Relaxed point defects in Au2MgHfO4 (P2/c)

Each is one defect in a periodic cell, named by the atoms that it adds and removes. Nearby atoms may have rearranged, and its site needn't be the most stable one. Unless it was free, the lattice is the bulk crystal's, which may come from another functional.

N in place of one O atom (Au16Hf8Mg8NO31, charge +1), loosely relaxed in r2SCAN:
64
Lattice="4.8073 -6.385 5.2915 4.8073 6.385 5.2915 -3.206 0 10.5732" pbc="T T T"
O -0.017 -0.813 3.398
Au 2.01 2.573 3.949
Au 1.957 -0.753 3.954
O 3.922 -0.743 4.54
O 3.957 -3.955 4.579
O 3.986 2.382 4.611
O -0.709 0.737 5.995
Mg 4.421 -0.831 6.545
Hf 4.548 -3.999 6.589
Au 1.149 -2.395 6.561
Au 1.263 0.735 6.64
Hf 4.416 2.271 6.636
Mg 4.41 5.652 6.652
O 3.102 -2.411 7.101
O 3.135 3.925 7.22
O 3.264 -5.423 7.315
O 3.247 0.705 7.301
N 5.049 -3.172 8.543
O 5.03 -1.596 8.534
O -1.572 -0.83 8.698
O 4.799 2.401 8.703
Hf 3.142 -2.396 9.172
Mg 3.467 -5.742 9.314
Au 6.857 -0.905 9.281
Au 0.397 -0.755 9.268
Mg 3.491 0.896 9.324
Au 0.364 2.428 9.28
Au 6.783 2.377 9.293
Hf 3.56 4.061 9.259
O 2.386 -0.677 9.848
O 2.372 -4.113 9.897
O 8.792 -0.742 9.911
O 2.329 2.446 9.909
O 3.978 -2.409 11.183
O -2.341 0.808 11.314
O 4.094 0.848 11.324
O 3.987 3.976 11.31
Au -0.398 -2.432 11.886
Au 5.955 -2.416 11.859
Mg 2.87 -0.758 11.888
Au -0.381 0.805 11.917
Mg 2.762 5.6 11.922
Hf 3.009 -4.09 11.973
Au 6.078 0.865 11.951
Hf 2.819 2.317 11.961
O 1.604 -2.466 12.382
O 1.586 0.815 12.493
O 1.555 3.961 12.542
O 3.187 -0.843 13.93
O 3.2 -3.933 13.995
O 3.224 2.441 14
Hf 1.822 -2.285 14.424
Mg 1.997 -5.595 14.549
Au 5.14 -0.827 14.527
Mg 2.018 0.77 14.565
Au 5.194 2.341 14.595
Hf 1.965 4.089 14.586
O 7.094 -0.871 15.157
O 2.452 -2.37 16.423
O 2.408 3.944 16.637
O 2.463 0.778 16.651
Au 4.418 -2.366 17.099
Au 4.45 0.802 17.222
O 6.434 0.86 17.772

N in place of one O atom (Au32Hf16Mg16NO63, charge -1), loosely relaxed in r2SCAN:
128
Lattice="-3.2043 6.385 -10.5781 -3.2043 -6.385 -10.5781 -12.8206 0 -0.0099" pbc="T T T"
Au -16.424 0.79 -19.852
Mg -13.222 -0.772 -19.838
Mg -6.814 -0.767 -19.842
Au -10.008 0.789 -19.847
O -8.045 0.799 -19.262
O -14.455 0.81 -19.249
O -12.785 -0.81 -17.783
O -6.369 -0.843 -17.784
Hf -14.028 -2.3 -17.193
Hf -7.632 -2.3 -17.197
Au -17.222 -0.805 -17.201
Au -10.816 -0.791 -17.194
Mg -14.017 0.78 -17.193
Mg -7.576 0.79 -17.191
O -15.255 -0.802 -16.604
O -8.848 -0.794 -16.601
O -15.218 2.426 -16.6
O -8.848 2.446 -16.577
O -13.595 -2.429 -15.153
O -7.195 -2.425 -15.149
O -13.587 0.8 -15.134
O -7.19 0.798 -15.104
Au -5.212 -2.404 -14.554
Hf -14.831 2.298 -14.564
Hf -8.428 2.305 -14.56
Au -11.618 -2.41 -14.549
Mg -14.823 -0.777 -14.546
Mg -8.421 -0.773 -14.544
Au -11.623 0.789 -14.54
Au -5.214 0.789 -14.533
Au -11.627 3.98 -14.537
Au -5.211 3.981 -14.522
O -16.049 -2.422 -13.975
O -16.062 0.806 -13.963
O -16.043 3.961 -13.959
O -9.639 -2.424 -13.947
O -9.659 0.806 -13.948
O -9.654 3.961 -13.933
O -14.401 -3.956 -12.516
O -7.993 -3.961 -12.495
O -14.398 -0.822 -12.498
O -7.985 -0.807 -12.49
O -14.405 2.418 -12.508
O -8.002 2.421 -12.491
Au -12.423 -3.974 -11.913
Au -6.003 -3.975 -11.909
Hf -15.668 -2.316 -11.903
Hf -9.215 -2.302 -11.898
Au -12.43 -0.803 -11.91
Au -6.017 -0.787 -11.903
Mg -15.624 0.769 -11.911
Mg -9.224 0.775 -11.906
Au -12.429 2.406 -11.903
Au -6.017 2.406 -11.899
Hf -15.624 4.083 -11.911
Hf -9.208 4.084 -11.902
O -10.445 -3.958 -11.304
O -4.03 -3.957 -11.321
O -10.459 -0.811 -11.313
O -4.051 -0.793 -11.311
O -10.451 2.429 -11.302
O -4.034 2.426 -11.304
O -10.455 5.577 -11.312
O -4.051 5.566 -11.324
O -15.183 -5.604 -9.888
O -8.778 -5.58 -9.852
O -15.186 -2.407 -9.888
O -8.778 -2.428 -9.858
O -15.191 0.807 -9.858
O -8.79 0.806 -9.852
O -15.201 3.958 -9.867
O -8.797 3.958 -9.85
Hf -10.01 -4.084 -9.259
Au -13.212 -2.403 -9.271
Au -6.792 -2.404 -9.253
Mg -10.011 -0.778 -9.256
Mg -3.616 -0.781 -9.252
Au -13.223 0.794 -9.264
Au -6.821 0.798 -9.265
Hf -10.025 2.299 -9.261
Hf -3.603 2.299 -9.255
Au -13.225 3.979 -9.262
Au -6.817 3.976 -9.257
Hf -3.54 -4.086 -9.173
O -11.232 -2.421 -8.662
O -11.256 0.804 -8.668
O -4.854 0.817 -8.68
O -11.244 3.964 -8.663
O -4.836 3.96 -8.667
O -4.819 -2.422 -8.641
O -9.583 -3.961 -7.219
N -3.117 -3.962 -7.187
O -9.569 -0.807 -7.204
O -3.161 -0.752 -7.212
O -9.599 2.423 -7.214
O -3.197 2.423 -7.207
Au -14.023 -3.96 -6.613
Au -7.609 -3.961 -6.61
Hf -10.81 -2.301 -6.613
Hf -4.271 -2.342 -6.596
Au -14.017 -0.77 -6.622
Au -7.59 -0.796 -6.611
Mg -10.813 0.772 -6.615
Mg -4.437 0.76 -6.616
Au -14.033 2.406 -6.622
Au -7.621 2.405 -6.613
O -12.047 -0.805 -6.029
O -5.63 -0.822 -6.024
O -12.049 2.427 -6.025
O -5.646 2.424 -6.007
O -10.394 -2.419 -4.564
O -10.384 0.81 -4.563
O -3.975 0.808 -4.554
O -3.995 -2.417 -4.509
Mg -11.62 -0.773 -3.974
Mg -5.229 -0.78 -3.987
Au -8.418 0.801 -3.97
Au -2.007 0.795 -3.969
Hf -11.627 2.301 -3.975
Hf -5.204 2.298 -3.965
O -12.86 0.806 -3.391
O -6.453 0.814 -3.377
O -11.186 -0.807 -1.924
O -4.783 -0.801 -1.918
Au -9.218 -0.792 -1.329
Au -2.816 -0.798 -1.329
Mg -12.436 0.782 -1.328
Mg -6.016 0.775 -1.325
